Relaxed point defects in SiS2 (P-3m1)

Each is one defect in a periodic cell, named by the atoms that it adds and removes. Nearby atoms may have rearranged, and its site needn't be the most stable one. Unless it was free, the lattice is the bulk crystal's, which may come from another functional.

One interstitial F atom (FS36Si18, charge +1), loosely relaxed in r2SCAN+rVV10:
55
Lattice="9.8436 0 0 4.9218 8.5248 0 0 0 11.7876" pbc="T T T"
Si 0.136 0.122 0.023
Si 1.713 2.866 0.009
F 13.698 8.02 1.054
S 6.683 1.857 1.231
S 5.229 4.734 1.238
S 8.236 4.799 1.246
S 9.943 7.678 1.243
S 3.398 1.987 1.288
S 9.93 1.965 1.305
S 6.679 7.641 1.277
S 11.15 4.645 1.501
S 12.566 5.981 1.86
S 1.629 0.98 4.627
S 4.907 0.98 4.627
S 8.184 0.97 4.623
S 3.262 3.818 4.635
S 6.548 3.815 4.625
S 4.903 6.661 4.622
S 8.189 6.659 4.631
S 9.819 3.818 4.65
S 11.446 6.661 4.668
Si 3.263 0.027 5.935
Si 6.537 0.037 5.948
Si 9.821 0.027 5.929
Si 4.903 2.867 5.936
Si 8.179 2.863 5.94
Si 11.462 2.866 5.945
Si 6.541 5.707 5.93
Si 13.103 5.707 5.945
Si 9.811 5.707 5.964
S 3.257 1.919 7.247
S 6.539 1.917 7.25
S 9.817 1.911 7.245
S 4.898 4.758 7.245
S 6.537 7.599 7.237
S 13.101 7.6 7.244
S 8.17 4.756 7.252
S 11.46 4.756 7.257
S 9.815 7.608 7.259
S 4.937 1.052 10.347
S 6.666 3.811 10.377
S 8.324 6.7 10.405
S 1.73 1.03 10.455
S 8.304 0.98 10.451
S 9.942 3.841 10.451
S 3.344 3.889 10.524
S 5.042 6.741 10.47
S 11.643 6.679 10.556
Si 6.503 0.15 11.56
Si 8.293 2.902 11.719
Si 3.579 5.702 11.68
Si 6.718 5.72 11.706
Si 3.358 0.063 11.77
Si 5.065 2.891 11.755
Si 9.868 5.74 11.752

One interstitial F atom (FS36Si18, atomic moments summing to 0.5 μB), loosely relaxed in r2SCAN+rVV10:
55
Lattice="9.8436 0 0 4.9218 8.5248 0 0 0 11.7876" pbc="T T T"
Si 1.722 2.866 0.01
F 13.691 8.044 1.035
S 6.702 1.903 1.244
S 5.214 4.734 1.225
S 8.243 4.805 1.24
S 9.92 7.67 1.244
S 3.375 1.968 1.291
S 9.944 1.973 1.296
S 6.669 7.646 1.26
S 11.161 4.654 1.512
S 12.564 6.019 1.856
S 1.624 0.977 4.63
S 4.911 0.974 4.632
S 8.179 0.965 4.63
S 3.264 3.814 4.635
S 6.545 3.813 4.633
S 9.814 3.812 4.647
S 4.896 6.657 4.63
S 8.187 6.656 4.633
S 11.443 6.652 4.669
Si 3.26 0.021 5.938
Si 9.82 0.023 5.938
Si 4.901 2.864 5.936
Si 8.181 2.861 5.946
Si 11.457 2.862 5.945
Si 6.541 5.706 5.938
Si 13.099 5.703 5.948
Si 6.539 0.029 5.951
Si 9.81 5.699 5.966
S 3.26 1.913 7.243
S 6.535 1.914 7.249
S 4.892 4.754 7.247
S 6.536 7.596 7.249
S 9.817 1.907 7.254
S 11.464 4.747 7.26
S 8.172 4.753 7.259
S 9.82 7.602 7.258
S 13.095 7.593 7.252
S 4.936 1.027 10.359
S 8.329 1.001 10.427
S 6.676 3.822 10.368
S 8.33 6.708 10.41
S 1.746 1.038 10.452
S 3.328 3.878 10.518
S 9.954 3.853 10.459
S 5.033 6.747 10.456
S 11.635 6.652 10.55
Si 6.527 0.146 11.573
Si 8.288 2.903 11.717
Si 3.573 5.702 11.671
Si 6.713 5.721 11.701
Si 0.133 0.133 11.785
Si 3.361 0.065 11.771
Si 5.077 2.885 11.754
Si 9.874 5.749 11.758
